Relaxed structures from a DFT study of S substituting for Ir at the metastable form of the coincidence interface of IrAl(110) with O-terminated α-quartz SiO2(0001)

They can include metastable forms and reference structures, such as a clean host or a free molecule. Learned potentials proposed many of the starting structures, and made any amorphous part.

A slab (Al63Ir62O72SSi30), relaxed in r2SCAN with the first 38 atoms held:
228
Lattice="0 8.4671 0 -14.9678 0 0 0 0 36.99" pbc="T T F"
Si -12.256 1.557 15.006
Si -9.775 5.786 15.06
Si -14.774 5.717 15.226
Si -7.332 1.705 15.258
Si -2.222 1.683 15.301
Si -4.748 5.97 15.283
O -13.635 0.93 15.491
O -1.036 4.882 15.821
O -11.019 5.281 15.92
O -5.954 1.797 16.132
O -8.52 5.962 16.1
O -3.39 6.124 16.163
O -8.517 1.455 16.341
O -11.308 1.643 16.339
O -3.344 1.231 16.429
O -0.981 1.627 16.401
O -5.862 5.511 16.428
O -13.757 5.891 16.5
Al -14.227 0.885 17.113
Al -2.142 5.131 17.144
Al -4.931 0.855 17.307
Al -7.631 5.021 17.32
Al -10.831 0.613 17.726
Al -10.921 5.033 17.654
Al -1.972 0.691 17.846
Al -7.91 0.736 17.88
Al -13.835 4.81 17.919
Ir -12.252 2.88 18.032
Al -4.904 4.964 17.968
Ir -9.26 7.102 18.038
Ir -6.34 2.924 18.108
Ir -0.523 2.973 18.095
Ir -9.247 3.054 18.079
Ir -3.344 3.057 18.126
Ir -12.515 7.248 18.087
Ir -3.443 7.165 18.106
Ir -0.326 7.245 18.101
Ir -6.288 7.28 18.102
O -8.825 2.951 6.514
O -11.393 7.23 6.541
O -6.11 7.23 6.509
O -13.981 2.893 6.645
O -3.605 3.049 6.63
O -1.386 7.301 6.62
O -7.116 6.482 7.527
O -4.645 2.227 7.55
O -12.214 6.389 7.648
O -2.301 6.43 7.625
O -9.701 2.216 7.654
O -14.852 2.111 7.755
Si -8.73 3.463 8.044
Si -11.306 7.662 8.097
Si -6.17 7.695 8.056
Si -13.902 3.359 8.192
Si -3.755 3.425 8.194
Si -1.389 7.648 8.2
O -6.81 0.614 8.505
O -9.349 4.848 8.518
O -12.015 0.506 8.655
O -14.562 4.718 8.697
O -4.46 4.766 8.688
O -2.093 0.485 8.785
O -7.458 3.129 8.981
O -9.995 7.359 8.992
O -12.626 3.031 9.12
O -5.004 7.324 9.108
O -0.151 7.267 9.159
O -2.623 3.029 9.275
Si -6.963 1.738 9.645
Si -9.468 5.979 9.658
Si -12.073 1.657 9.779
Si -14.564 5.89 9.804
Si -4.511 5.941 9.785
Si -2.114 1.63 9.914
O -10.605 1.93 10.394
O -5.557 2.006 10.406
O -13.079 6.162 10.369
O -8.035 6.237 10.369
O -3.054 6.184 10.443
O -0.651 1.861 10.551
O -8.054 1.228 10.718
O -10.539 5.473 10.757
O -13.094 1.182 10.947
O -0.588 5.445 11.015
O -5.549 5.53 10.957
O -3.147 1.18 11.085
Si -9.486 1.391 11.433
Si -11.978 5.676 11.454
Si -7.045 5.703 11.535
Si -4.632 1.497 11.634
Si -2.056 5.716 11.629
Si -14.517 1.444 11.663
O -9.904 8.415 12.017
O -12.435 4.269 12.089
O -7.542 4.273 12.092
O -5.276 0.182 12.309
O -2.622 4.38 12.342
O -0.018 0.106 12.436
O -9.355 2.452 12.642
O -11.88 6.799 12.608
O -14.399 2.651 12.729
O -2 6.88 12.744
O -4.549 2.641 12.775
O -7.027 6.758 12.767
Si -10.859 7.891 13.216
Si -13.341 3.73 13.312
Si -8.478 3.651 13.256
Si -6.183 7.949 13.446
Si -3.588 3.736 13.458
Si -1.029 7.919 13.507
O -11.647 0.684 13.802
O -9.445 4.783 13.837
O -14.137 4.962 13.961
O -7.189 0.519 14.159
O -1.988 0.582 14.169
O -4.54 4.839 14.159
O -12.412 3.056 14.43
O -9.993 7.246 14.401
O -7.553 3.096 14.466
O -2.668 3.044 14.602
O -5.19 7.351 14.591
O -0.245 7.178 14.695
Ir -9.375 0.67 20.045
Al -13.837 2.767 19.976
Al -10.837 2.796 20.019
Ir -12.36 4.907 20.047
Al -10.863 7.021 19.959
Al -1.872 7.024 20.029
Ir -12.341 0.677 20.078
Ir -6.375 0.692 20.109
Ir -3.383 0.685 20.087
Ir -0.4 0.716 20.089
Al -7.857 2.805 20.063
Al -4.868 2.782 20.084
Al -1.899 2.815 20.116
Ir -9.375 4.923 20.072
Ir -6.381 4.92 20.091
Ir -3.372 4.939 20.133
Ir -0.378 4.912 20.072
Al -13.872 7.047 20.098
Al -7.86 7.016 20.055
Al -4.875 7.047 20.11
Al -13.852 0.693 22.143
Al -10.882 0.683 22.128
Al -7.871 0.684 22.136
Al -13.868 4.914 22.116
Al -10.851 4.922 22.117
Al -7.886 4.921 22.141
Al -4.866 0.686 22.173
Al -1.888 0.69 22.15
Ir -12.358 2.807 22.167
Ir -9.369 2.784 22.169
Ir -6.37 2.798 22.205
Ir -3.387 2.798 22.216
Ir -0.378 2.787 22.19
Al -4.881 4.919 22.154
Al -1.868 4.921 22.159
Ir -12.355 7.017 22.174
Ir -9.38 7.042 22.174
Ir -6.378 7.028 22.198
Ir -3.372 7.031 22.215
Ir -0.394 7.048 22.181
Ir -0.38 4.908 24.244
Ir -12.363 0.687 24.27
Ir -9.377 0.678 24.258
Ir -6.371 0.672 24.27
Ir -3.369 0.67 24.309
Ir -0.39 0.677 24.289
Al -13.853 2.793 24.284
Al -10.851 2.796 24.282
Al -7.874 2.799 24.273
Al -1.882 2.784 24.302
Ir -12.356 4.908 24.255
Ir -9.372 4.918 24.255
Ir -6.374 4.908 24.275
Ir -3.376 4.9 24.285
Al -13.865 7.039 24.272
Al -10.885 7.042 24.297
Al -7.877 7.031 24.287
Al -4.871 7.028 24.304
Al -1.871 7.033 24.309
Al -4.865 2.786 24.352
Ir -0.38 2.819 26.341
Al -10.865 0.693 26.428
Al -7.879 0.669 26.354
Al -4.895 0.671 26.434
Ir -12.339 2.786 26.368
Ir -9.342 2.805 26.366
Ir -6.414 2.783 26.38
Ir -3.354 2.758 26.432
Al -13.828 4.934 26.363
Al -10.872 4.934 26.368
Al -7.875 4.927 26.387
Al -4.865 4.899 26.399
Al -1.912 4.905 26.409
Ir -9.391 7.049 26.352
Ir -6.365 7.031 26.361
Ir -3.366 7.03 26.373
Ir -0.381 7.02 26.355
Ir -12.398 7.082 26.376
Al -13.899 0.677 26.46
Al -1.817 0.696 26.574
Ir -9.343 0.63 28.449
Ir -0.375 4.908 28.406
Ir -12.372 4.971 28.418
Ir -9.363 5.018 28.402
Ir -6.403 4.987 28.409
Ir -6.443 0.611 28.457
Ir -3.486 0.626 28.534
Al -13.767 2.921 28.489
Al -4.997 2.865 28.54
Ir -3.356 4.9 28.478
Ir -12.305 0.806 28.594
Al -10.755 2.922 28.566
Al -10.933 7.028 28.55
Al -4.851 6.957 28.599
Al -7.878 7.051 28.614
Al -1.837 7.086 28.573
Ir -1.266 2.228 28.831
Ir -7.893 2.782 28.848
Ir -14.174 7.337 28.817
S -14.572 0.881 29.707
Al -1.814 4.212 30.238
Al -13.813 5.518 30.316
Al -10.692 0.716 30.412
Al -7.889 4.591 30.36
Al -5.226 0.802 30.478
Al -2.967 1.904 30.615

A slab (Al63Ir62O72SSi30), relaxed in r2SCAN with the first 38 atoms held:
228
Lattice="0 8.4671 0 -14.9678 0 0 0 0 36.99" pbc="T T F"
Si -12.256 1.557 15.006
Si -9.775 5.786 15.06
Si -14.774 5.717 15.226
Si -7.332 1.705 15.258
Si -2.222 1.683 15.301
Si -4.748 5.97 15.283
O -13.635 0.93 15.491
O -1.036 4.882 15.821
O -11.019 5.281 15.92
O -5.954 1.797 16.132
O -8.52 5.962 16.1
O -3.39 6.124 16.163
O -8.517 1.455 16.341
O -11.308 1.643 16.339
O -3.344 1.231 16.429
O -0.981 1.627 16.401
O -5.862 5.511 16.428
O -13.757 5.891 16.5
Al -14.227 0.885 17.113
Al -2.142 5.131 17.144
Al -4.931 0.855 17.307
Al -7.631 5.021 17.32
Al -10.831 0.613 17.726
Al -10.921 5.033 17.654
Al -1.972 0.691 17.846
Al -7.91 0.736 17.88
Al -13.835 4.81 17.919
Ir -12.252 2.88 18.032
Al -4.904 4.964 17.968
Ir -9.26 7.102 18.038
Ir -6.34 2.924 18.108
Ir -0.523 2.973 18.095
Ir -9.247 3.054 18.079
Ir -3.344 3.057 18.126
Ir -12.515 7.248 18.087
Ir -3.443 7.165 18.106
Ir -0.326 7.245 18.101
Ir -6.288 7.28 18.102
O -8.822 2.951 6.505
O -11.39 7.229 6.532
O -6.107 7.23 6.5
O -13.978 2.892 6.638
O -3.6 3.049 6.622
O -1.383 7.303 6.612
O -4.641 2.226 7.544
O -7.111 6.48 7.519
O -9.698 2.216 7.645
O -12.212 6.389 7.64
O -2.296 6.43 7.617
O -14.848 2.109 7.749
Si -8.726 3.462 8.036
Si -6.166 7.695 8.046
Si -11.303 7.661 8.088
Si -13.899 3.358 8.185
Si -3.75 3.425 8.187
Si -1.384 7.649 8.192
O -6.806 0.612 8.497
O -9.344 4.847 8.509
O -12.011 0.506 8.645
O -14.559 4.717 8.69
O -4.453 4.767 8.68
O -2.088 0.484 8.78
O -7.453 3.128 8.971
O -9.992 7.358 8.984
O -12.623 3.03 9.113
O -4.998 7.325 9.097
O -0.145 7.266 9.149
O -2.618 3.029 9.268
Si -6.96 1.737 9.636
Si -9.465 5.978 9.649
Si -12.07 1.656 9.771
Si -14.561 5.89 9.796
Si -4.507 5.942 9.777
Si -2.11 1.63 9.907
O -10.603 1.927 10.387
O -5.555 2.003 10.399
O -13.076 6.159 10.362
O -8.033 6.237 10.362
O -3.052 6.183 10.438
O -0.649 1.86 10.547
O -8.052 1.228 10.708
O -10.537 5.471 10.748
O -13.093 1.179 10.937
O -5.548 5.531 10.946
O -0.585 5.447 11.007
O -3.145 1.181 11.077
Si -9.483 1.394 11.427
Si -11.974 5.678 11.448
Si -7.042 5.707 11.528
Si -4.629 1.501 11.628
Si -2.052 5.72 11.624
Si -14.513 1.446 11.657
O -9.896 8.42 12.019
O -12.427 4.274 12.091
O -7.536 4.279 12.093
O -5.269 0.19 12.313
O -2.614 4.387 12.345
O -0.011 0.112 12.438
O -9.351 2.46 12.63
O -11.876 6.806 12.596
O -14.392 2.655 12.719
O -1.995 6.889 12.734
O -4.544 2.651 12.762
O -7.023 6.766 12.755
Si -10.856 7.894 13.213
Si -13.337 3.733 13.309
Si -8.474 3.654 13.253
Si -6.18 7.952 13.444
Si -3.585 3.74 13.455
Si -1.026 7.923 13.505
O -11.646 0.684 13.802
O -9.443 4.783 13.838
O -14.136 4.96 13.962
O -7.188 0.519 14.159
O -1.985 0.582 14.169
O -4.539 4.839 14.159
O -12.412 3.055 14.429
O -9.994 7.245 14.398
O -7.552 3.094 14.463
O -2.669 3.042 14.599
O -5.19 7.35 14.589
O -0.245 7.176 14.691
Ir -9.374 0.672 20.044
Al -13.834 2.77 19.976
Al -10.835 2.799 20.02
Al -10.861 7.021 19.96
Al -1.869 7.023 20.028
Ir -12.336 0.679 20.076
Ir -6.379 0.695 20.106
Ir -3.385 0.686 20.081
Ir -0.396 0.718 20.09
Al -7.861 2.811 20.061
Al -4.868 2.787 20.081
Al -1.896 2.819 20.116
Ir -12.357 4.908 20.05
Ir -9.377 4.927 20.073
Ir -6.384 4.921 20.093
Ir -3.371 4.942 20.134
Ir -0.372 4.912 20.079
Al -13.867 7.046 20.099
Al -7.862 7.015 20.055
Al -4.879 7.047 20.11
Al -13.838 0.694 22.132
Al -10.873 0.683 22.128
Al -7.879 0.684 22.137
Al -1.887 0.694 22.136
Al -13.855 4.915 22.127
Al -10.845 4.921 22.131
Al -4.877 0.688 22.161
Ir -12.356 2.806 22.169
Ir -9.37 2.791 22.167
Ir -6.375 2.802 22.202
Ir -3.389 2.805 22.209
Ir -0.369 2.795 22.198
Al -7.894 4.924 22.152
Al -4.891 4.927 22.156
Al -1.864 4.925 22.164
Ir -12.347 7.017 22.174
Ir -9.378 7.039 22.177
Ir -6.387 7.031 22.199
Ir -3.37 7.037 22.208
Ir -0.387 7.046 22.185
Ir -12.352 0.673 24.267
Ir -9.376 0.682 24.258
Ir -6.383 0.669 24.268
Ir -3.378 0.681 24.277
Ir -0.373 0.677 24.268
Al -13.845 2.799 24.31
Al -10.872 2.794 24.283
Al -7.863 2.801 24.27
Al -4.877 2.801 24.325
Al -1.874 2.799 24.29
Ir -12.344 4.91 24.265
Ir -9.373 4.902 24.28
Ir -6.39 4.921 24.29
Ir -3.384 4.912 24.274
Ir -0.369 4.914 24.271
Al -13.845 7.027 24.268
Al -10.845 7.029 24.303
Al -7.906 7.028 24.304
Al -4.881 7.031 24.284
Al -1.867 7.034 24.308
Ir -9.328 2.758 26.326
Al -13.848 0.696 26.404
Al -10.861 0.669 26.439
Al -7.854 0.665 26.418
Al -4.921 0.698 26.394
Al -1.849 0.677 26.372
Ir -12.34 2.786 26.366
Ir -6.377 2.801 26.363
Ir -3.351 2.794 26.397
Ir -0.404 2.816 26.387
Al -13.79 4.902 26.406
Al -4.899 4.913 26.405
Al -1.905 4.933 26.362
Ir -12.361 7.029 26.361
Ir -9.386 6.979 26.421
Ir -6.382 7.042 26.366
Ir -3.399 7.048 26.351
Ir -0.335 7.025 26.37
Al -10.846 4.893 26.481
Al -7.948 4.896 26.527
Ir -3.394 0.625 28.392
Ir -0.416 0.631 28.445
Ir -3.353 5.026 28.424
Ir -0.383 4.963 28.367
Ir -9.362 0.548 28.495
Ir -6.302 0.734 28.542
Ir -12.367 0.887 28.516
Al -4.836 2.901 28.55
Ir -6.436 4.962 28.456
Al -1.849 7.045 28.537
Al -10.604 2.872 28.551
Ir -12.408 4.644 28.569
Al -11.05 7.024 28.556
Al -4.911 7 28.564
Al -7.748 7.129 28.584
Al -14.061 2.762 28.662
Ir -8.055 2.867 28.66
Ir -13.758 7.097 28.759
Ir -1.904 2.804 28.854
Al -8.569 4.786 29.839
S -10.731 5.476 30.274
Al -10.856 0.621 30.387
Al -2.002 1.003 30.431
Al -1.851 4.635 30.382
Al -14.005 5.443 30.439
Al -4.784 0.673 30.486

A slab (Al63Ir63O72Si30), relaxed in r2SCAN with the first 38 atoms held:
228
Lattice="0 8.4671 0 -14.9678 0 0 0 0 36.99" pbc="T T F"
Si -12.256 1.557 15.006
Si -9.775 5.786 15.06
Si -14.774 5.717 15.226
Si -7.332 1.705 15.258
Si -2.222 1.683 15.301
Si -4.748 5.97 15.283
O -13.635 0.93 15.491
O -1.036 4.882 15.821
O -11.019 5.281 15.92
O -5.954 1.797 16.132
O -8.52 5.962 16.1
O -3.39 6.124 16.163
O -8.517 1.455 16.341
O -11.308 1.643 16.339
O -3.344 1.231 16.429
O -0.981 1.627 16.401
O -5.862 5.511 16.428
O -13.757 5.891 16.5
Al -14.227 0.885 17.113
Al -2.142 5.131 17.144
Al -4.931 0.855 17.307
Al -7.631 5.021 17.32
Al -10.831 0.613 17.726
Al -10.921 5.033 17.654
Al -1.972 0.691 17.846
Al -7.91 0.736 17.88
Al -13.835 4.81 17.919
Ir -12.252 2.88 18.032
Al -4.904 4.964 17.968
Ir -9.26 7.102 18.038
Ir -6.34 2.924 18.108
Ir -0.523 2.973 18.095
Ir -9.247 3.054 18.079
Ir -3.344 3.057 18.126
Ir -12.515 7.248 18.087
Ir -3.443 7.165 18.106
Ir -0.326 7.245 18.101
Ir -6.288 7.28 18.102
O -8.825 2.95 6.508
O -11.392 7.228 6.536
O -6.108 7.231 6.502
O -13.98 2.892 6.64
O -3.601 3.051 6.623
O -1.385 7.303 6.614
O -4.642 2.227 7.543
O -7.113 6.483 7.521
O -9.7 2.216 7.65
O -12.213 6.387 7.644
O -2.299 6.43 7.618
O -14.85 2.109 7.75
Si -8.728 3.463 8.038
Si -6.167 7.696 8.048
Si -11.305 7.661 8.091
Si -13.901 3.358 8.187
Si -3.752 3.426 8.188
Si -1.386 7.648 8.194
O -6.805 0.616 8.497
O -9.345 4.849 8.51
O -12.014 0.506 8.647
O -14.561 4.717 8.692
O -4.455 4.767 8.682
O -2.09 0.484 8.781
O -7.455 3.129 8.974
O -9.995 7.359 8.987
O -12.625 3.03 9.115
O -5 7.325 9.1
O -0.148 7.266 9.152
O -2.62 3.029 9.269
Si -6.962 1.738 9.637
Si -9.467 5.979 9.651
Si -12.073 1.656 9.773
Si -14.563 5.89 9.797
Si -4.509 5.942 9.779
Si -2.113 1.63 9.909
O -10.605 1.927 10.39
O -5.558 2.005 10.402
O -13.078 6.16 10.364
O -8.036 6.237 10.365
O -3.053 6.184 10.44
O -0.651 1.86 10.548
O -8.055 1.226 10.707
O -10.539 5.471 10.749
O -13.095 1.179 10.94
O -5.55 5.531 10.948
O -0.587 5.446 11.009
O -3.148 1.181 11.078
Si -9.485 1.392 11.428
Si -11.976 5.677 11.45
Si -7.044 5.706 11.53
Si -4.631 1.5 11.63
Si -2.054 5.719 11.625
Si -14.515 1.445 11.659
O -9.899 8.418 12.018
O -12.43 4.272 12.09
O -7.537 4.277 12.092
O -5.272 0.187 12.311
O -2.617 4.385 12.344
O -0.013 0.11 12.438
O -9.352 2.458 12.632
O -11.877 6.804 12.6
O -14.395 2.654 12.721
O -1.997 6.886 12.737
O -4.546 2.648 12.767
O -7.025 6.764 12.759
Si -10.857 7.893 13.214
Si -13.338 3.732 13.31
Si -8.475 3.653 13.253
Si -6.181 7.951 13.444
Si -3.586 3.738 13.456
Si -1.027 7.921 13.506
O -11.647 0.684 13.802
O -9.444 4.783 13.837
O -14.136 4.961 13.961
O -7.189 0.518 14.159
O -1.986 0.581 14.169
O -4.539 4.838 14.16
O -12.412 3.055 14.429
O -9.994 7.245 14.399
O -7.553 3.094 14.463
O -2.668 3.042 14.599
O -5.19 7.35 14.589
O -0.246 7.177 14.692
Ir -9.371 0.671 20.041
Al -13.836 2.768 19.975
Al -10.835 2.796 20.017
Ir -12.361 4.906 20.042
Al -10.862 7.02 19.955
Al -1.872 7.025 20.032
Ir -12.339 0.677 20.069
Ir -6.372 0.696 20.11
Ir -3.381 0.687 20.092
Ir -0.401 0.717 20.098
Al -7.856 2.809 20.061
Al -4.866 2.787 20.086
Al -1.899 2.82 20.12
Ir -9.373 4.926 20.063
Ir -6.373 4.922 20.095
Ir -3.37 4.942 20.142
Ir -0.379 4.912 20.082
Al -13.873 7.045 20.098
Al -7.856 7.016 20.051
Al -4.871 7.05 20.112
Al -13.84 0.691 22.135
Al -10.875 0.68 22.123
Al -7.876 0.687 22.139
Al -13.861 4.912 22.121
Al -10.846 4.916 22.112
Al -7.883 4.921 22.137
Al -4.872 0.692 22.173
Al -1.886 0.697 22.157
Ir -12.359 2.796 22.154
Ir -9.366 2.789 22.155
Ir -6.369 2.804 22.208
Ir -3.386 2.808 22.225
Ir -0.377 2.795 22.205
Al -4.88 4.928 22.174
Al -1.871 4.927 22.178
Ir -12.352 7.017 22.153
Ir -9.372 7.037 22.16
Ir -6.374 7.032 22.195
Ir -3.365 7.041 22.226
Ir -0.395 7.047 22.194
Ir -9.376 0.683 24.249
Ir -12.348 4.902 24.213
Ir -9.355 4.895 24.245
Ir -12.357 0.654 24.26
Ir -6.378 0.678 24.274
Ir -3.373 0.691 24.305
Ir -0.367 0.682 24.296
Al -13.848 2.794 24.295
Al -10.866 2.78 24.261
Al -7.868 2.796 24.276
Al -4.874 2.811 24.345
Al -1.879 2.807 24.313
Ir -6.388 4.922 24.295
Ir -3.375 4.926 24.312
Ir -0.381 4.919 24.284
Al -13.853 7.024 24.26
Al -10.856 7.027 24.256
Al -7.879 7.037 24.261
Al -4.875 7.039 24.301
Al -1.86 7.042 24.35
Ir -9.33 2.741 26.34
Ir -12.348 2.793 26.288
Ir -12.366 6.94 26.309
Ir -9.358 6.988 26.316
Al -7.881 0.665 26.43
Al -4.927 0.716 26.41
Al -1.835 0.687 26.409
Ir -6.392 2.81 26.382
Ir -3.351 2.825 26.432
Ir -0.402 2.825 26.401
Al -10.805 4.839 26.365
Al -13.861 4.882 26.393
Al -4.926 4.934 26.413
Ir -0.312 7.036 26.419
Ir -6.389 7.061 26.365
Ir -3.4 7.072 26.392
Al -13.794 0.669 26.458
Al -10.929 0.658 26.473
Al -7.955 4.898 26.531
Al -1.865 4.952 26.457
Al -10.793 6.787 28.28
Ir -3.403 0.697 28.42
Ir -12.32 4.65 28.357
Ir -3.425 5.052 28.442
Ir -9.437 0.6 28.464
Ir -0.383 0.667 28.483
Ir -6.348 0.777 28.547
Ir -6.478 5.018 28.476
Ir -12.464 1.242 28.59
Al -4.899 2.939 28.557
Ir -0.315 5.149 28.57
Al -4.951 7.061 28.578
Al -1.878 7.116 28.567
Al -7.8 7.163 28.587
Al -10.55 2.942 28.675
Ir -8.087 2.966 28.705
Al -14.212 2.915 28.761
Ir -13.408 7.276 28.819
Ir -1.875 2.883 28.857
Al -8.758 4.887 29.952
Al -11.269 8.336 30.214
Al -1.965 1.062 30.422
Al -1.96 4.719 30.366
Al -13.482 5.477 30.38
Al -4.822 0.732 30.475
Ir -10.987 5.949 30.467

A slab (Al63Ir62O72SSi30), relaxed in r2SCAN with the first 38 atoms held:
228
Lattice="0 8.4671 0 -14.9678 0 0 0 0 36.99" pbc="T T F"
Si -12.256 1.557 15.006
Si -9.775 5.786 15.06
Si -14.774 5.717 15.226
Si -7.332 1.705 15.258
Si -2.222 1.683 15.301
Si -4.748 5.97 15.283
O -13.635 0.93 15.491
O -1.036 4.882 15.821
O -11.019 5.281 15.92
O -5.954 1.797 16.132
O -8.52 5.962 16.1
O -3.39 6.124 16.163
O -8.517 1.455 16.341
O -11.308 1.643 16.339
O -3.344 1.231 16.429
O -0.981 1.627 16.401
O -5.862 5.511 16.428
O -13.757 5.891 16.5
Al -14.227 0.885 17.113
Al -2.142 5.131 17.144
Al -4.931 0.855 17.307
Al -7.631 5.021 17.32
Al -10.831 0.613 17.726
Al -10.921 5.033 17.654
Al -1.972 0.691 17.846
Al -7.91 0.736 17.88
Al -13.835 4.81 17.919
Ir -12.252 2.88 18.032
Al -4.904 4.964 17.968
Ir -9.26 7.102 18.038
Ir -6.34 2.924 18.108
Ir -0.523 2.973 18.095
Ir -9.247 3.054 18.079
Ir -3.344 3.057 18.126
Ir -12.515 7.248 18.087
Ir -3.443 7.165 18.106
Ir -0.326 7.245 18.101
Ir -6.288 7.28 18.102
O -8.825 2.95 6.511
O -11.393 7.229 6.539
O -6.109 7.229 6.506
O -13.981 2.892 6.643
O -3.603 3.049 6.627
O -1.387 7.3 6.618
O -4.643 2.226 7.547
O -7.116 6.481 7.525
O -12.214 6.388 7.646
O -2.3 6.428 7.623
O -9.701 2.215 7.651
O -14.851 2.109 7.753
Si -8.729 3.462 8.042
Si -11.305 7.661 8.095
Si -6.169 7.694 8.053
Si -13.902 3.358 8.19
Si -3.754 3.424 8.192
Si -1.388 7.647 8.197
O -6.808 0.614 8.502
O -9.348 4.847 8.516
O -12.014 0.505 8.653
O -14.561 4.717 8.695
O -4.459 4.765 8.686
O -2.092 0.483 8.783
O -7.457 3.128 8.978
O -9.994 7.358 8.99
O -12.625 3.03 9.117
O -5.003 7.323 9.105
O -0.15 7.266 9.156
O -2.622 3.028 9.273
Si -6.963 1.737 9.642
Si -9.467 5.978 9.655
Si -12.072 1.656 9.777
Si -14.564 5.889 9.801
Si -4.51 5.94 9.783
Si -2.114 1.629 9.912
O -10.604 1.929 10.392
O -5.557 2.005 10.403
O -13.078 6.161 10.367
O -8.034 6.237 10.366
O -3.053 6.182 10.441
O -0.651 1.859 10.549
O -8.054 1.227 10.714
O -10.539 5.473 10.755
O -13.094 1.181 10.944
O -0.587 5.445 11.013
O -5.549 5.529 10.955
O -3.147 1.179 11.083
Si -9.485 1.391 11.431
Si -11.977 5.677 11.452
Si -7.044 5.704 11.533
Si -4.631 1.498 11.632
Si -2.055 5.717 11.627
Si -14.516 1.444 11.661
O -9.902 8.416 12.017
O -12.433 4.27 12.089
O -7.54 4.274 12.091
O -5.275 0.185 12.309
O -2.619 4.382 12.343
O -0.015 0.108 12.437
O -9.354 2.454 12.638
O -11.88 6.801 12.605
O -14.398 2.653 12.725
O -1.999 6.883 12.74
O -4.548 2.644 12.771
O -7.026 6.76 12.764
Si -10.858 7.892 13.215
Si -13.34 3.731 13.31
Si -8.477 3.651 13.255
Si -6.182 7.95 13.446
Si -3.587 3.737 13.457
Si -1.028 7.92 13.506
O -11.647 0.684 13.802
O -9.444 4.783 13.837
O -14.136 4.961 13.961
O -7.189 0.519 14.159
O -1.987 0.582 14.168
O -4.54 4.838 14.159
O -12.412 3.055 14.429
O -9.993 7.245 14.4
O -7.553 3.095 14.464
O -2.668 3.043 14.601
O -5.19 7.351 14.59
O -0.246 7.177 14.693
Ir -9.374 0.673 20.046
Al -13.835 2.77 19.975
Al -10.835 2.798 20.021
Ir -12.358 4.908 20.048
Al -10.861 7.022 19.96
Al -1.87 7.025 20.029
Ir -12.336 0.679 20.075
Ir -6.381 0.696 20.107
Ir -3.387 0.686 20.081
Ir -0.397 0.719 20.09
Al -7.86 2.811 20.062
Al -4.87 2.787 20.081
Al -1.897 2.819 20.114
Ir -9.378 4.925 20.076
Ir -6.382 4.924 20.091
Ir -3.37 4.942 20.132
Ir -0.375 4.913 20.078
Al -13.869 7.046 20.099
Al -7.862 7.017 20.056
Al -4.879 7.049 20.11
Al -13.84 0.694 22.13
Al -10.874 0.684 22.13
Al -7.878 0.685 22.14
Al -1.89 0.692 22.134
Al -13.858 4.916 22.123
Al -10.85 4.922 22.124
Al -7.891 4.925 22.145
Al -4.879 0.689 22.161
Ir -12.357 2.806 22.168
Ir -9.369 2.789 22.177
Ir -6.378 2.806 22.203
Ir -3.388 2.804 22.207
Ir -0.374 2.796 22.197
Al -4.885 4.927 22.151
Al -1.869 4.926 22.163
Ir -12.348 7.019 22.173
Ir -9.379 7.043 22.18
Ir -6.384 7.031 22.202
Ir -3.374 7.037 22.212
Ir -0.39 7.046 22.185
Ir -12.356 0.678 24.261
Ir -9.372 0.684 24.277
Ir -6.383 0.682 24.272
Ir -3.379 0.678 24.278
Ir -0.38 0.675 24.269
Al -13.856 2.799 24.3
Al -10.867 2.795 24.283
Al -7.872 2.796 24.296
Al -4.872 2.799 24.318
Al -1.876 2.798 24.293
Ir -12.345 4.908 24.258
Ir -9.368 4.911 24.276
Ir -6.385 4.915 24.284
Ir -3.388 4.911 24.28
Ir -0.377 4.917 24.267
Al -13.846 7.03 24.267
Al -10.859 7.035 24.306
Al -7.893 7.036 24.293
Al -4.887 7.032 24.3
Al -1.872 7.031 24.313
Al -13.863 0.695 26.389
Al -10.865 0.68 26.427
Al -7.862 0.693 26.429
Al -4.914 0.687 26.388
Al -1.851 0.673 26.378
Ir -12.348 2.782 26.36
Ir -9.367 2.786 26.366
Ir -6.367 2.795 26.379
Ir -3.357 2.789 26.398
Ir -0.406 2.813 26.391
Al -13.816 4.902 26.372
Al -10.846 4.916 26.425
Al -7.877 4.915 26.425
Al -4.898 4.916 26.417
Al -1.9 4.927 26.377
Ir -12.369 7.041 26.36
Ir -9.359 7.049 26.403
Ir -6.406 7.047 26.382
Ir -3.401 7.042 26.359
Ir -0.337 7.018 26.382
Ir -3.401 0.603 28.393
Ir -0.415 0.671 28.444
Ir -12.399 4.82 28.44
Ir -0.366 4.92 28.396
Ir -3.351 5.031 28.43
Ir -9.395 0.674 28.505
Ir -6.291 0.689 28.532
Ir -12.368 0.778 28.479
Ir -9.287 4.817 28.472
Ir -6.447 4.819 28.472
Al -10.964 6.924 28.535
Al -4.938 6.945 28.532
Al -7.861 2.7 28.638
Al -13.929 2.767 28.606
Al -10.841 2.869 28.579
Al -4.785 2.887 28.578
Al -1.805 7.042 28.554
Al -7.865 7.172 28.73
Ir -13.817 7.099 28.808
Ir -1.935 2.794 28.856
S -7.87 5.567 30.298
Al -10.903 0.648 30.366
Al -2.005 0.982 30.428
Al -1.878 4.619 30.377
Al -13.836 5.352 30.405
Al -4.789 0.607 30.481
